Relaxed structures: GaSb/Al0.125Ga0.875As0.5625Sb0.4375 on In0.5625Ga0.4375As(001)

Each layer is strained to the substrate's lattice, and an alloy is one quasirandom cell.

Bulk Al0.125Ga0.875As0.5625Sb0.4375, strained in its (001) plane (2 Al, 9 As, 14 Ga and 7 Sb atoms), relaxed in r2SCAN+rVV10:
32
Lattice="8.3382 0 0 0 8.3382 0 0 0 11.623" pbc="T T T"
Al 0.118 8.223 0.727
Ga 4.052 0.003 0.837
Ga 0.026 4.267 0.799
Ga 4.155 4.174 0.905
As 2.056 4.197 2.231
As 6.291 4.206 2.235
As 2.046 8.306 2.242
Sb 6.278 8.315 2.228
Ga 1.988 2.091 3.547
Ga 2.076 6.243 3.639
Ga 6.364 2.18 3.654
Al 6.253 6.16 3.757
As 0.052 2.102 5.057
Sb 4.132 2.102 5.065
As 0.042 6.237 5.055
As 4.118 6.233 5.056
Ga 0.105 4.175 6.436
Ga 0.088 8.333 6.415
Ga 4.054 4.279 6.536
Ga 4.07 8.227 6.51
As 2.048 4.203 7.933
Sb 6.278 4.205 7.942
As 2.048 8.306 7.929
Sb 6.279 8.301 7.942
Ga 2.076 2.102 9.256
Ga 6.248 2.084 9.443
Ga 1.991 6.237 9.362
Ga 6.372 6.253 9.554
Sb 0.049 2.1 10.912
Sb 4.11 2.103 10.919
As 0.065 6.233 10.921
Sb 4.131 6.242 10.924

A superlattice of the two layers (4 Al, 15 As, 44 Ga and 33 Sb atoms), relaxed in r2SCAN:
96
Lattice="8.3382 0 0 0 8.3382 0 0 0 36.3268" pbc="T T T"
Ga 0.02 4.172 0.747
Ga 8.335 8.332 0.714
Ga 4.144 4.248 0.814
Ga 4.171 8.252 0.769
Sb 6.267 4.182 2.337
Sb 2.071 8.324 2.327
Sb 6.266 8.321 2.33
Sb 2.066 4.182 2.376
Ga 2.083 2.073 3.913
Ga 6.252 2.082 3.902
Ga 2.063 6.264 3.941
Ga 6.272 6.252 3.93
Sb 4.17 2.08 5.491
Sb 8.334 2.08 5.493
Sb 4.17 6.256 5.494
Sb 8.334 6.257 5.528
Ga 4.17 0 7.079
Ga 8.335 0.007 7.09
Ga 4.169 4.167 7.075
Ga 8.337 4.16 7.085
Sb 2.086 0.002 8.661
Sb 6.251 0.002 8.66
Sb 2.086 4.166 8.661
Sb 6.251 4.166 8.661
Ga 2.085 2.083 10.244
Ga 6.252 2.081 10.24
Ga 2.084 6.254 10.241
Ga 6.253 6.256 10.237
Sb 4.171 2.079 11.815
Sb 8.335 2.081 11.821
Sb 4.171 6.259 11.819
Sb 8.335 6.259 11.821
Ga 0.002 0 13.413
Ga 4.167 0.004 13.405
Ga 4.178 4.165 13.383
Ga 8.327 4.17 13.394
Sb 2.091 4.166 14.94
Sb 2.089 0.006 14.997
Sb 6.249 0.007 14.991
Sb 6.246 4.164 14.985
Ga 2.106 6.224 16.536
Ga 2.085 2.118 16.554
Ga 6.252 2.087 16.586
Ga 6.232 6.253 16.56
Sb 0.014 2.113 18.146
Sb 0.012 6.235 18.088
Sb 4.153 2.109 18.153
Sb 4.157 6.236 18.157
Ga 4.072 0.006 19.699
Ga 8.337 4.201 19.737
Al 0.103 8.319 19.67
Ga 4.176 4.168 19.78
As 2.069 4.183 21.122
As 2.072 8.323 21.134
As 6.275 4.191 21.173
Sb 6.262 8.328 21.158
Ga 2.017 2.093 22.475
Ga 2.08 6.243 22.537
Ga 6.351 2.179 22.602
Al 6.254 6.162 22.675
As 0.063 2.101 23.977
Sb 4.135 2.102 24.025
As 0.049 6.238 23.972
As 4.117 6.233 23.98
Ga 0.091 8.332 25.349
Ga 0.107 4.176 25.365
Ga 4.054 4.286 25.479
Ga 4.07 8.219 25.452
As 2.046 4.207 26.874
Sb 6.281 4.208 26.889
As 2.048 8.305 26.87
Sb 6.282 8.298 26.887
Ga 2.077 2.103 28.2
Ga 1.992 6.238 28.31
Ga 6.249 2.084 28.396
Ga 6.377 6.253 28.51
Sb 0.056 2.097 29.867
Sb 4.105 2.101 29.876
As 0.074 6.235 29.877
Sb 4.127 6.243 29.881
Al 0.126 8.22 31.314
Ga 4.039 0.001 31.426
Ga 0.035 4.267 31.38
Ga 4.146 4.174 31.489
As 2.052 4.199 32.843
As 6.293 4.211 32.8
Sb 6.279 8.309 32.798
As 2.04 8.3 32.857
Ga 1.971 2.09 34.169
Ga 6.375 2.183 34.205
Ga 2.077 6.238 34.283
Al 6.252 6.156 34.333
Sb 4.164 2.103 35.631
As 0.012 2.104 35.671
As 0.007 6.232 35.677
As 4.155 6.226 35.677
